Relaxed surfaces of Ti5Al3Cu (P63/mcm)

Miller indices refer to the conventional cell with roughly a = 7.8 Å, c = 5.4 Å. A slab's termination, or an adsorbate's site, needn't be the most stable one. Unless it was free, the lattice is the bulk crystal's, which may come from another functional.

A (10-10) slab (12 Al, 4 Cu and 20 Ti atoms, net moment 2.4 μB), relaxed in r2SCAN with the first 12 atoms held:
36
Lattice="5.383 0 0 0 7.8495 0 0 0 26.2543" pbc="T T F"
Cu 0 0 12.101
Cu 2.692 0 12.101
Ti 1.346 2.365 12.101
Al 4.037 2.834 12.101
Al 1.346 5.015 12.101
Ti 4.037 5.484 12.101
Ti 4.037 1.186 14.153
Ti 1.346 6.664 14.153
Ti 0 3.925 14.372
Ti 2.692 3.925 14.372
Al 1.346 1.415 14.554
Al 4.037 6.434 14.554
Ti 1.346 2.689 7.405
Ti 4.037 5.16 7.405
Al 4.037 2.48 7.595
Al 1.346 5.37 7.595
Ti 0 0 7.739
Ti 2.692 0 7.739
Al 1.346 1.405 9.712
Al 4.037 6.445 9.712
Ti 0 3.925 9.771
Ti 2.692 3.925 9.771
Ti 4.037 1.211 9.996
Ti 1.346 6.638 9.996
Al 4.037 2.537 16.471
Al 1.346 5.312 16.471
Ti 0 0 16.703
Ti 2.692 0 16.703
Ti 1.346 2.68 16.814
Ti 4.037 5.17 16.814
Cu 0 3.925 18.582
Cu 2.692 3.925 18.582
Ti 4.037 1.402 18.846
Ti 1.346 6.448 18.846
Al 1.346 1.269 19.024
Al 4.037 6.58 19.024

A (11-22) slab (36 Al, 12 Cu and 60 Ti atoms), relaxed in r2SCAN with the first 36 atoms held:
108
Lattice="9.5179 0 0 0 13.6061 0 0 0 26.7845" pbc="T T F"
Ti 8.405 4.751 11.843
Al 3.567 6.803 11.789
Ti 8.405 8.855 11.843
Al 3.835 2.452 11.973
Al 3.835 11.154 11.973
Ti 8.713 0 12.054
Cu 1.907 0 12.282
Ti 6.666 2.27 12.282
Ti 1.907 4.533 12.282
Cu 6.666 6.803 12.282
Ti 1.907 9.073 12.282
Ti 6.666 11.336 12.282
Ti 4.619 0 12.51
Al 9.496 2.452 12.592
Al 9.496 11.154 12.592
Ti 4.927 4.751 12.722
Ti 4.927 8.855 12.722
Al 0.246 6.803 12.775
Al 6.804 0 14.009
Ti 2.124 2.052 14.063
Ti 2.124 11.554 14.063
Al 7.072 4.351 14.193
Al 7.072 9.255 14.193
Ti 2.432 6.803 14.274
Cu 0.385 0 14.502
Ti 5.143 2.27 14.502
Ti 0.385 4.533 14.502
Cu 5.143 6.803 14.502
Ti 0.385 9.073 14.502
Ti 5.143 11.336 14.502
Ti 7.855 6.803 14.73
Al 3.215 4.351 14.811
Al 3.215 9.255 14.811
Ti 8.163 2.052 14.941
Ti 8.163 11.554 14.941
Al 3.483 0 14.995
Al 6.793 2.412 7.426
Al 6.81 6.803 7.363
Al 6.793 11.194 7.426
Ti 1.599 4.996 7.55
Ti 1.599 8.61 7.55
Ti 0.262 2.22 7.869
Al 3.057 2.687 7.875
Ti 5.107 4.652 7.892
Ti 5.107 8.954 7.892
Al 3.057 10.919 7.875
Ti 0.262 11.386 7.869
Ti 7.736 0 7.969
Ti 2.387 0 8.088
Cu 5.182 0 8.091
Cu 9.285 6.803 8.083
Al 3.416 6.803 8.201
Ti 7.967 4.643 8.337
Ti 7.967 8.964 8.337
Ti 5.095 2.112 9.53
Ti 5.095 11.494 9.53
Al 0.205 0 9.577
Ti 5.512 6.803 9.801
Al 0.608 4.224 9.853
Al 0.608 9.382 9.853
Ti 8.179 2.258 10.019
Ti 3.438 4.567 9.97
Ti 3.438 9.04 9.97
Ti 8.179 11.348 10.019
Ti 1.346 6.803 10.073
Cu 8.073 6.803 10.224
Cu 3.767 0 10.255
Ti 1.835 1.881 10.317
Ti 1.835 11.725 10.317
Al 6.252 4.341 10.405
Al 6.252 9.265 10.405
Al 6.519 0 10.483
Al 0.531 6.803 16.302
Al 0.798 2.462 16.379
Al 0.798 11.144 16.379
Ti 5.215 4.922 16.468
Cu 3.283 6.803 16.529
Ti 5.215 8.684 16.468
Cu 8.496 0 16.561
Ti 5.704 0 16.712
Ti 3.612 2.237 16.815
Ti 8.389 4.545 16.765
Ti 8.389 9.061 16.765
Ti 3.612 11.369 16.815
Al 6.442 2.579 16.932
Al 6.442 11.027 16.932
Ti 1.538 0 16.983
Al 6.845 6.803 17.208
Ti 1.954 4.691 17.254
Ti 1.954 8.915 17.254
Ti 8.602 2.16 18.447
Ti 8.602 11.446 18.447
Al 3.634 0 18.584
Cu 7.283 0 18.704
Cu 1.869 6.803 18.694
Ti 4.663 6.803 18.696
Ti 8.833 6.803 18.815
Ti 1.943 2.151 18.892
Al 3.993 4.116 18.91
Ti 6.788 4.583 18.915
Ti 6.788 9.023 18.915
Al 3.993 9.49 18.91
Ti 1.943 11.455 18.892
Ti 5.45 1.808 19.234
Ti 5.45 11.799 19.234
Al 0.24 0 19.422
Al 0.256 4.391 19.359
Al 0.256 9.215 19.359

A (10-11) slab (36 Al, 12 Cu and 60 Ti atoms), relaxed in r2SCAN with the first 40 atoms held:
108
Lattice="9.5179 0 0 3.0445 14.312 0 0 0 27.1446" pbc="T T F"
Ti 5.476 3.784 11.354
Ti 11.757 10.94 11.354
Cu 8.188 3.713 11.57
Cu 4.951 10.869 11.57
Ti 1.382 3.643 11.787
Ti 7.663 10.799 11.787
Al 10.116 6.141 12.037
Al 6.88 13.297 12.037
Ti 3.429 5.872 12.275
Ti 9.71 13.028 12.275
Ti 8.405 1.211 12.627
Al 6.26 5.949 12.625
Ti 5.168 8.367 12.627
Al 3.023 13.105 12.625
Ti 1.907 0.866 12.976
Ti 8.188 8.022 12.976
Al 3.567 3.178 13.212
Al 9.849 10.334 13.212
Ti 4.927 0.938 13.462
Ti 11.208 8.094 13.462
Cu 6.666 3.025 13.681
Cu 3.429 10.181 13.681
Ti 8.405 5.112 13.9
Ti 5.168 12.268 13.9
Al 9.764 2.872 14.149
Al 6.527 10.028 14.149
Ti 1.907 5.183 14.385
Ti 8.188 12.339 14.385
Al 7.072 0.101 14.736
Ti 4.927 4.839 14.735
Al 3.835 7.257 14.736
Ti 11.208 11.995 14.735
Ti 0.385 0.178 15.087
Ti 6.666 7.334 15.087
Al 9.496 7.065 15.324
Al 6.26 14.221 15.324
Ti 2.432 2.407 15.574
Ti 8.713 9.563 15.574
Cu 5.143 2.336 15.791
Cu 11.425 9.492 15.791
Ti 4.393 4.771 7.626
Ti 10.674 11.927 7.626
Al 6.808 0.2 7.784
Cu 1.798 5.254 7.805
Al 3.571 7.356 7.784
Cu 8.08 12.41 7.805
Ti 0.185 0.111 8.129
Ti 6.466 7.267 8.129
Al 3.12 0.124 8.312
Al 9.401 7.28 8.312
Ti 1.893 2.596 8.412
Ti 8.174 9.752 8.412
Ti 5.038 2.272 8.82
Ti 11.32 9.428 8.82
Al 6.727 4.58 8.946
Al 3.49 11.736 8.946
Ti 7.952 2.217 9.141
Ti 4.715 9.373 9.141
Cu 9.556 4.456 9.503
Cu 6.32 11.612 9.503
Ti 1.938 6.556 9.816
Ti 8.22 13.712 9.816
Al 3.267 4.242 9.963
Al 9.548 11.398 9.963
Ti 5.008 6.532 10.116
Ti 11.29 13.688 10.116
Al 0.576 1.503 10.507
Ti 7.984 6.274 10.531
Al 6.857 8.659 10.507
Ti 4.747 13.43 10.531
Ti 3.449 1.577 10.848
Ti 9.73 8.733 10.848
Al 6.308 1.329 11.135
Al 3.071 8.485 11.135
Ti 7.644 2.322 16.146
Ti 4.408 9.478 16.146
Ti 9.807 4.512 16.465
Al 7.009 4.912 16.518
Ti 6.57 11.668 16.465
Al 3.773 12.068 16.518
Al 3.08 4.733 16.844
Al 9.361 11.889 16.844
Ti 5.275 0.127 17.043
Ti 2.038 7.283 17.043
Al 0.45 1.845 17.202
Al 6.731 9.001 17.202
Ti 5.05 6.762 17.323
Ti 11.331 13.918 17.323
Ti 8.384 7.054 17.873
Ti 5.148 14.21 17.873
Ti 5.058 3.349 18.066
Ti 11.339 10.505 18.066
Ti 8.43 3.566 18.6
Ti 5.194 10.722 18.6
Ti 2.228 2.961 18.756
Ti 8.509 10.117 18.756
Al 6.808 1.396 18.876
Al 3.571 8.552 18.876
Al 10.44 5.485 18.963
Al 7.203 12.641 18.963
Cu 4.251 0.943 19.111
Cu 10.532 8.099 19.111
Al 6.516 5.39 19.192
Al 3.279 12.546 19.192
Ti 3.645 5.751 19.283
Ti 9.926 12.907 19.283
Ti 9.444 0.893 19.608
Ti 6.207 8.049 19.608

A (0001) slab (24 Al, 8 Cu and 40 Ti atoms, net moment 5.4 μB), relaxed in r2SCAN with the first 30 atoms held:
72
Lattice="7.8495 0 0 0 13.6061 0 0 0 25.4661" pbc="T T F"
Al 2.834 0 11.387
Ti 5.484 0 11.387
Ti 1.186 2.052 11.387
Al 6.434 2.452 11.387
Al 2.509 4.351 11.387
Ti 5.111 4.751 11.387
Ti 1.559 6.803 11.387
Al 6.759 6.803 11.387
Ti 5.111 8.855 11.387
Al 2.509 9.255 11.387
Al 6.434 11.154 11.387
Ti 1.186 11.554 11.387
Cu 0 0 12.733
Ti 3.925 2.27 12.733
Ti 0 4.533 12.733
Cu 3.925 6.803 12.733
Ti 0 9.073 12.733
Ti 3.925 11.336 12.733
Ti 2.365 0 14.079
Al 5.015 0 14.079
Ti 6.664 2.052 14.079
Al 1.415 2.452 14.079
Al 5.34 4.351 14.079
Ti 2.739 4.751 14.079
Al 1.091 6.803 14.079
Ti 6.29 6.803 14.079
Ti 2.739 8.855 14.079
Al 5.34 9.255 14.079
Al 1.415 11.154 14.079
Ti 6.664 11.554 14.079
Ti 7.842 4.549 7.438
Al 1.546 2.654 8.622
Al 5.42 4.153 8.626
Al 0.818 6.852 8.625
Al 5.528 9.533 8.649
Al 1.596 10.855 8.639
Al 4.763 13.585 8.655
Ti 6.834 1.777 8.798
Ti 2.842 5.078 8.799
Ti 5.915 6.817 8.801
Ti 3.015 8.49 8.84
Ti 6.937 11.919 8.838
Ti 1.976 13.56 8.837
Ti 3.921 2.245 9.931
Ti 0.014 9.093 9.942
Ti 3.931 11.33 9.918
Ti 7.844 4.54 9.967
Cu 7.835 0.058 10.414
Cu 3.936 6.744 10.409
Cu 3.92 6.803 15.187
Cu 7.831 13.6 15.193
Ti 3.915 2.262 15.523
Ti 0.001 4.546 15.544
Ti 0.007 9.084 15.522
Ti 3.919 11.33 15.518
Ti 5.472 0.005 16.712
Ti 1.174 2.016 16.677
Ti 5.127 4.77 16.683
Ti 1.575 6.783 16.683
Ti 5.103 8.872 16.699
Ti 1.183 11.554 16.691
Al 6.442 2.436 16.874
Al 2.544 4.333 16.889
Al 6.747 6.837 16.876
Al 2.501 9.245 16.893
Al 6.435 11.167 16.862
Al 2.827 13.595 16.882
Cu 3.954 6.812 17.609
Cu 7.826 13.591 17.622
Ti 3.964 2.233 18.044
Ti 7.818 9.106 18.065
Ti 3.932 11.324 18.052
